Relaxed structures from a DFT study of Sb on Ti's site in TiN (Fm-3m)

They can include metastable forms and reference structures, such as a clean host or a free molecule. Learned potentials proposed many of the starting structures, and made any amorphous part.

A periodic cell (N64SbTi63), relaxed in PBEsol:
128
Lattice="0 8.4076 8.4076 8.4076 0 8.4076 8.4076 8.4076 0" pbc="T T T"
N 2.102 2.105 2.103
N 4.202 4.205 2.106
N 6.302 6.306 2.103
N 8.406 8.409 2.113
Ti 8.406 6.246 2.162
Ti 10.568 8.408 2.165
Ti 4.201 0.002 4.204
N 4.202 2.108 4.203
N 2.104 4.205 4.204
Ti 4.201 4.204 4.203
N 6.299 4.205 4.203
Ti 8.406 4.205 4.203
N 4.202 6.302 4.203
Ti 6.308 6.312 4.2
N 8.405 6.311 4.218
Ti 10.503 6.312 4.2
N 6.307 8.409 4.218
Ti 8.407 8.409 4.243
N 10.504 8.409 4.219
Ti 6.308 10.507 4.2
N 8.405 10.507 4.219
Ti 10.503 10.506 4.2
Ti 8.406 2.167 6.244
Ti 14.649 8.408 6.244
N 6.302 2.105 6.303
N 4.202 4.205 6.3
Ti 6.308 4.203 6.309
N 8.405 4.221 6.308
Ti 10.502 4.202 6.31
N 2.101 6.305 6.304
Ti 4.199 6.312 6.311
N 6.302 6.305 6.304
Ti 8.405 6.296 6.294
N 10.509 6.306 6.304
Ti 12.613 6.312 6.311
N 4.216 8.409 6.309
Ti 6.293 8.408 6.294
N 8.406 8.409 6.315
Ti 10.518 8.409 6.293
N 12.594 8.409 6.309
Ti 4.198 10.507 6.311
N 6.301 10.513 6.304
Ti 8.405 10.523 6.295
N 10.509 10.513 6.304
Ti 12.613 10.506 6.311
Ti 6.309 12.617 6.309
N 8.406 12.598 6.309
Ti 10.502 12.617 6.31
Sb 8.408 0.002 8.406
N 8.406 2.114 8.406
Ti 10.569 2.167 8.407
N 6.307 4.22 8.407
Ti 8.406 4.244 8.407
N 10.504 4.221 8.407
Ti 12.608 4.205 8.407
Ti 2.162 6.245 8.408
Ti 14.648 6.247 8.407
N 4.216 6.31 8.407
Ti 6.292 6.297 8.407
N 8.406 6.317 8.407
Ti 10.519 6.296 8.407
N 12.594 6.311 8.407
N 2.111 8.409 8.406
Ti 4.242 8.41 8.407
N 6.313 8.409 8.407
Ti 8.404 8.41 8.407
N 10.498 8.409 8.408
Ti 12.57 8.41 8.406
N 14.701 8.409 8.406
N 4.216 10.508 8.407
Ti 6.292 10.521 8.408
N 8.405 10.502 8.407
Ti 10.519 10.522 8.407
N 12.594 10.508 8.407
Ti 14.648 10.571 8.407
N 6.307 12.598 8.407
Ti 8.406 12.573 8.408
N 10.504 12.598 8.407
Ti 12.608 12.612 8.408
N 8.406 14.704 8.406
Ti 6.309 4.202 10.506
N 8.405 4.22 10.505
Ti 10.502 4.202 10.505
Ti 4.199 6.312 10.503
N 6.302 6.305 10.511
Ti 8.405 6.296 10.52
N 10.509 6.306 10.51
Ti 12.613 6.312 10.504
N 4.216 8.409 10.506
Ti 6.293 8.408 10.52
N 8.406 8.409 10.499
Ti 10.518 8.409 10.521
N 12.594 8.409 10.505
Ti 4.199 10.507 10.503
N 6.301 10.513 10.511
Ti 8.404 10.522 10.52
N 10.509 10.513 10.511
Ti 12.613 10.506 10.504
N 14.71 10.513 10.51
Ti 6.309 12.617 10.505
N 8.405 12.598 10.506
Ti 10.502 12.617 10.504
N 12.609 12.613 10.514
N 10.51 14.713 10.511
Ti 8.406 2.165 10.571
Ti 14.649 8.409 10.571
Ti 8.405 4.204 12.611
Ti 6.308 6.312 12.615
N 8.406 6.31 12.596
Ti 10.504 6.312 12.614
N 6.307 8.409 12.596
Ti 8.406 8.41 12.57
N 10.504 8.409 12.595
Ti 12.609 8.41 12.611
Ti 6.308 10.506 12.615
N 8.406 10.508 12.596
Ti 10.503 10.506 12.615
N 12.609 10.516 12.611
N 10.512 12.613 12.611
Ti 12.609 12.612 12.611
N 14.706 12.613 12.611
N 12.609 14.71 12.611
Ti 10.569 8.408 14.648
Ti 8.405 6.244 14.651
N 8.406 8.409 14.702
N 10.509 10.512 14.712
N 12.609 12.613 14.708
N 14.709 14.713 14.711
